Relaxed surfaces of ScPHfAs (P4/nmm)

Miller indices refer to the conventional cell with roughly a = 3.8 Å, c = 10.7 Å. A slab's termination, or an adsorbate's site, needn't be the most stable one. Unless it was free, the lattice is the bulk crystal's, which may come from another functional.

A (001) slab with OH added as an adsorbate (8 As, 1 H, 8 Hf, 1 O, 8 P and 8 Sc atoms), relaxed in RPBE with the first 16 atoms held:
34
Lattice="7.6026 0 0 0 7.6026 0 0 0 23.0895" pbc="T T F"
As 0.95 0.95 6.142
As 4.752 0.95 6.142
As 0.95 4.752 6.142
As 4.752 4.752 6.142
Sc 2.851 2.851 6.451
Sc 6.652 2.851 6.451
Sc 2.851 6.652 6.451
Sc 6.652 6.652 6.451
Hf 0.95 0.95 8.982
Hf 4.752 0.95 8.982
P 2.851 2.851 9.002
P 6.652 2.851 9.002
Hf 0.95 4.752 8.982
Hf 4.752 4.752 8.982
P 2.851 6.652 9.002
P 6.652 6.652 9.002
P 4.75 0.95 11.584
Hf 2.824 2.825 11.607
Hf 6.677 2.824 11.608
P 0.949 4.75 11.584
P 4.752 4.751 11.577
Hf 2.825 6.676 11.606
Hf 6.675 6.676 11.607
P 0.949 0.948 11.666
Sc 4.747 0.949 14.146
Sc 0.947 4.753 14.147
Sc 4.747 4.752 14.145
As 2.858 2.862 14.408
As 6.638 2.862 14.412
As 2.858 6.642 14.408
As 6.637 6.641 14.409
Sc 0.944 0.952 14.941
O 0.938 0.957 16.814
H 0.659 1.21 17.7

A (001) slab (8 As, 8 Hf, 8 P and 8 Sc atoms), relaxed in RPBE with the first 16 atoms held:
32
Lattice="7.6026 0 0 0 7.6026 0 0 0 23.0895" pbc="T T F"
As 0.95 0.95 6.142
As 4.752 0.95 6.142
As 0.95 4.752 6.142
As 4.752 4.752 6.142
Sc 2.851 2.851 6.451
Sc 6.652 2.851 6.451
Sc 2.851 6.652 6.451
Sc 6.652 6.652 6.451
Hf 0.95 0.95 8.982
Hf 4.752 0.95 8.982
P 2.851 2.851 9.002
P 6.652 2.851 9.002
Hf 0.95 4.752 8.982
Hf 4.752 4.752 8.982
P 2.851 6.652 9.002
P 6.652 6.652 9.002
P 0.951 0.95 11.586
P 4.752 0.949 11.585
Hf 2.853 2.85 11.604
Hf 6.652 2.85 11.604
P 0.951 4.75 11.585
P 4.752 4.751 11.584
Hf 2.851 6.651 11.603
Hf 6.653 6.65 11.603
Sc 0.952 0.947 14.136
Sc 4.754 0.946 14.137
Sc 0.952 4.747 14.137
Sc 4.753 4.748 14.136
As 2.854 2.847 14.447
As 6.653 2.847 14.447
As 2.852 6.648 14.446
As 6.655 6.648 14.447

A (001) slab with H2O added as an adsorbate (8 As, 2 H, 8 Hf, 1 O, 8 P and 8 Sc atoms), relaxed in RPBE with the first 16 atoms held:
35
Lattice="7.6026 0 0 0 7.6026 0 0 0 23.0895" pbc="T T F"
As 0.95 0.95 6.142
As 4.752 0.95 6.142
As 0.95 4.752 6.142
As 4.752 4.752 6.142
Sc 2.851 2.851 6.451
Sc 6.652 2.851 6.451
Sc 2.851 6.652 6.451
Sc 6.652 6.652 6.451
Hf 0.95 0.95 8.982
Hf 4.752 0.95 8.982
P 2.851 2.851 9.002
P 6.652 2.851 9.002
Hf 0.95 4.752 8.982
Hf 4.752 4.752 8.982
P 2.851 6.652 9.002
P 6.652 6.652 9.002
P 0.94 0.959 11.622
P 4.741 0.959 11.581
Hf 6.652 2.848 11.604
Hf 2.83 2.851 11.6
P 0.937 4.761 11.58
P 4.742 4.761 11.574
Hf 2.83 6.671 11.599
Hf 6.652 6.674 11.603
Sc 4.729 0.961 14.121
Sc 0.94 4.762 14.12
Sc 4.731 4.762 14.114
Sc 0.954 0.962 14.275
As 2.848 2.875 14.435
As 6.624 2.875 14.443
As 6.623 6.649 14.443
As 2.847 6.65 14.438
O 0.762 0.945 16.685
H 0.186 0.166 16.808
H 0.163 1.707 16.813
